Relaxed crystal structures

RbTiIO6 (P312), relaxed in r2SCAN:
{"group": "P312", "cell": {"a": 5.178, "c": 6.317}, "sites": [["Rb", "1a", 0, 0, 0], ["Ti", "1d", "1/3", "2/3", 0.5], ["I", "1f", "2/3", "1/3", 0.5], ["O", "6l", 0.3944, 0.0123, 0.67]]}

GaTiO3I (R-3), relaxed in r2SCAN:
{"group": "R-3", "cell": {"a": 5.021, "c": 35.324}, "sites": [["Ti", "6c", 0, 0, 0.3333], ["Ga", "6c", 0, 0, 0.052], ["I", "6c", 0, 0, 0.1214], ["O", "18f", 0.3436, 0, 0.0297]]}

InTiO3I (R-3), relaxed in r2SCAN:
{"group": "R-3", "cell": {"a": 5.13, "c": 37.39}, "sites": [["Ti", "6c", 0, 0, 0.3332], ["In", "6c", 0, 0, 0.0543], ["I", "6c", 0, 0, 0.1245], ["O", "18f", 0.3621, 0, 0.0283]]}

AlTiO3I (R-3), relaxed in r2SCAN:
{"group": "R-3", "cell": {"a": 4.966, "c": 35.474}, "sites": [["Ti", "6c", 0, 0, 0.329], ["Al", "6c", 0, 0, 0.0504], ["I", "6c", 0, 0, 0.1195], ["O", "18f", 0.3344, -0.0008, 0.0297]]}

TiSnO3Te (R-3), relaxed in r2SCAN:
{"group": "R-3", "cell": {"a": 5.05, "c": 35.344}, "sites": [["Ti", "6c", 0, 0, 0.3334], ["Sn", "6c", 0, 0, 0.0612], ["Te", "6c", 0, 0, 0.1347], ["O", "18f", 0.3503, 0, 0.0302]]}

AlTiO3I (R-3), relaxed in r2SCAN:
{"group": "R-3", "cell": {"a": 4.841, "c": 36.258}, "sites": [["Al", "6c", 0, 0, 0.3333], ["Ti", "6c", 0, 0, 0.0488], ["I", "6c", 0, 0, 0.1197], ["O", "18f", 0.346, 0, 0.0289]]}
